Relaxed surfaces of Co2ScGe (Fm-3m)

Miller indices refer to the conventional cell with roughly a = 6.0 Å. A slab's termination, or an adsorbate's site, needn't be the most stable one. Unless it was free, the lattice is the bulk crystal's, which may come from another functional.

A (110) slab (12 Co, 6 Ge and 6 Sc atoms), relaxed in r2SCAN:
24
Lattice="4.2579 0 0 0 5.801 0 0 0 25.5448" pbc="T T F"
Sc 0 0 7.302
Co 2.129 1.58 7.53
Ge 0 2.9 7.519
Co 2.129 4.221 7.531
Ge 2.129 0 9.498
Co 0 1.41 9.543
Co 0 4.391 9.543
Sc 2.129 2.901 9.647
Sc 0 0 11.699
Co 2.129 1.437 11.724
Ge 0 2.9 11.709
Co 2.129 4.364 11.724
Ge 2.129 0 13.836
Co 0 1.464 13.821
Sc 2.129 2.901 13.846
Co 0 4.337 13.821
Sc 0 0 15.898
Co 2.129 1.49 16.002
Ge 0 2.9 16.047
Co 2.129 4.311 16.002
Ge 2.129 0 18.026
Co 0 1.321 18.014
Co 0 4.48 18.014
Sc 2.129 2.901 18.243

A (331) slab (32 Co, 16 Ge and 16 Sc atoms, net moment 0.2 μB), relaxed in r2SCAN:
64
Lattice="4.2579 0 0 0 17.9164 0 0 0 25.9291" pbc="T T F"
Sc 0 17.772 7.536
Co 2.129 1.466 7.961
Co 0 10.426 7.977
Ge 0 2.752 8.204
Ge 2.129 11.803 8.224
Co 2.129 4.037 8.517
Co 0 13.048 8.518
Sc 2.129 14.658 8.626
Sc 0 5.608 8.651
Co 2.129 7.111 9.203
Co 0 16.014 9.251
Ge 0 8.409 9.513
Ge 2.129 17.386 9.497
Co 2.129 9.784 9.637
Co 0 0.857 9.861
Sc 2.129 2.279 10.291
Sc 0 11.244 10.301
Co 0 3.754 10.521
Co 2.129 12.724 10.553
Ge 2.129 5.137 10.798
Ge 0 14.078 10.845
Co 0 6.499 11.161
Co 2.129 15.453 11.168
Sc 2.129 7.947 11.564
Sc 0 16.882 11.595
Co 2.129 0.368 11.953
Co 0 9.325 11.96
Ge 0 1.805 12.299
Ge 2.129 10.786 12.302
Co 2.129 3.235 12.637
Co 0 12.183 12.659
Sc 0 4.619 12.947
Sc 2.129 13.585 12.982
Co 2.129 6.021 13.27
Co 0 14.969 13.292
Ge 0 7.418 13.627
Ge 2.129 16.399 13.63
Co 2.129 8.879 13.969
Co 0 17.836 13.976
Sc 2.129 1.322 14.334
Sc 0 10.257 14.365
Co 0 2.751 14.761
Co 2.129 11.705 14.768
Ge 2.129 4.126 15.084
Ge 0 13.067 15.131
Co 0 5.48 15.376
Co 2.129 14.45 15.408
Sc 2.129 6.96 15.628
Sc 0 15.925 15.638
Co 2.129 17.347 16.068
Co 0 8.42 16.292
Ge 0 0.818 16.432
Ge 2.129 9.795 16.416
Co 2.129 2.19 16.678
Co 0 11.093 16.726
Sc 0 3.546 17.303
Sc 2.129 12.596 17.279
Co 2.129 5.156 17.411
Co 0 14.168 17.412
Ge 0 6.401 17.705
Ge 2.129 15.452 17.725
Co 2.129 7.778 17.952
Co 0 16.738 17.968
Sc 2.129 0.432 18.393

A (111) slab (32 Co, 16 Ge and 16 Sc atoms), relaxed in r2SCAN with the first 20 atoms held:
64
Lattice="7.196 0 0 0 8.5158 0 0 0 28.6301" pbc="T T F"
Sc 6.834 0 12.599
Sc 3.236 2.129 12.599
Sc 6.834 4.258 12.599
Sc 3.236 6.387 12.599
Co 4.405 0 13.457
Co 0.807 2.129 13.457
Co 4.405 4.258 13.457
Co 0.807 6.387 13.457
Ge 1.976 0 14.315
Ge 5.574 2.129 14.315
Ge 1.976 4.258 14.315
Ge 5.574 6.387 14.315
Co 6.743 0 15.173
Co 3.145 2.129 15.173
Co 6.743 4.258 15.173
Co 3.145 6.387 15.173
Sc 4.314 0 16.031
Sc 0.716 2.129 16.031
Sc 4.314 4.258 16.031
Sc 0.716 6.387 16.031
Ge 6.934 4.551 7.713
Ge 3.336 6.094 7.713
Sc 1.203 0.711 8.165
Sc 4.801 1.418 8.165
Co 4.752 4.209 8.527
Co 1.154 6.436 8.527
Co 6.816 2.473 8.976
Co 3.218 8.172 8.977
Sc 2.094 4 9.067
Sc 5.692 6.645 9.067
Co 6.875 0.188 10.031
Co 3.277 1.941 10.031
Co 6.869 4.481 10.146
Co 3.271 6.164 10.146
Ge 4.454 4.211 10.909
Ge 0.856 6.433 10.909
Ge 0.925 2.14 10.953
Ge 4.523 8.505 10.953
Co 5.686 2.161 11.501
Co 2.088 8.483 11.501
Co 2.05 4.235 11.731
Co 5.648 6.409 11.731
Co 5.5 2.151 16.899
Co 1.902 8.493 16.899
Co 1.864 4.226 17.129
Co 5.462 6.419 17.129
Ge 3.096 2.175 17.721
Ge 6.625 4.247 17.677
Ge 3.027 6.398 17.677
Ge 6.694 8.469 17.721
Co 4.278 0.223 18.484
Co 0.68 1.906 18.484
Co 4.273 4.446 18.599
Co 0.675 6.199 18.599
Sc 5.456 2.387 19.563
Sc 1.858 8.258 19.563
Co 0.734 3.914 19.654
Co 4.332 6.731 19.654
Co 2.797 2.178 20.103
Co 6.395 8.466 20.103
Sc 2.749 4.969 20.465
Sc 6.346 5.675 20.465
Ge 4.214 0.293 20.917
Ge 0.616 1.836 20.917

A (210) slab (32 Co, 16 Ge and 16 Sc atoms, net moment 2.9 μB), relaxed in r2SCAN:
64
Lattice="7.196 0 0 2.1571 10.9384 0 0 0 25.5893" pbc="T T F"
Co 7.007 1.917 7.647
Co 5.942 4.043 7.639
Sc 4.386 2.013 7.946
Sc 2.123 7.619 8.075
Ge 3.405 4.802 8.173
Ge 8.053 10.43 8.153
Co 2.07 2.836 8.773
Co 1.048 5.305 8.756
Co 6.948 8.371 8.881
Co 5.792 10.712 8.947
Sc 1.114 0.403 9.296
Sc 5.728 6.058 9.255
Ge 4.505 8.695 9.526
Ge 6.991 3.246 9.643
Co 5.825 1.076 10.084
Co 4.587 3.74 10.071
Co 3.308 6.528 10.068
Co 2.082 9.199 10.09
Ge 3.383 1.568 10.722
Ge 8.07 7.021 10.703
Sc 2.161 4.316 10.827
Sc 6.858 9.781 10.899
Co 0.99 2.064 11.436
Co 6.879 4.895 11.426
Co 5.662 7.538 11.435
Co 4.38 10.33 11.453
Sc 5.736 2.648 12.144
Ge 4.504 5.387 12.109
Sc 3.23 8.109 12.125
Ge 9.196 10.87 12.109
Co 4.559 0.501 12.798
Co 3.326 3.178 12.796
Co 2.067 5.936 12.793
Co 8.029 8.613 12.791
Sc 6.853 6.466 13.446
Sc 2.163 1.005 13.465
Ge 0.889 3.727 13.48
Ge 5.55 9.182 13.48
Co 3.17 9.722 14.136
Co 6.927 1.576 14.154
Co 5.709 4.219 14.163
Co 4.403 7.05 14.153
Sc 7.888 10.271 14.69
Sc 3.232 4.798 14.762
Ge 4.518 2.093 14.886
Ge 2.01 7.546 14.867
Co 2.085 2.586 15.521
Co 8.002 5.374 15.518
Co 6.764 8.038 15.506
Co 5.468 10.854 15.499
Ge 5.597 5.868 15.946
Ge 0.887 0.419 16.063
Sc 6.861 3.056 16.334
Sc 4.279 8.711 16.294
Co 8.954 9.34 16.642
Co 5.641 0.743 16.708
Co 4.345 3.809 16.834
Co 3.323 6.278 16.816
Ge 1.987 4.312 17.416
Ge 6.693 9.622 17.436
Sc 3.27 1.495 17.514
Sc 8.202 7.101 17.643
Co 6.647 5.071 17.95
Co 5.582 7.197 17.942
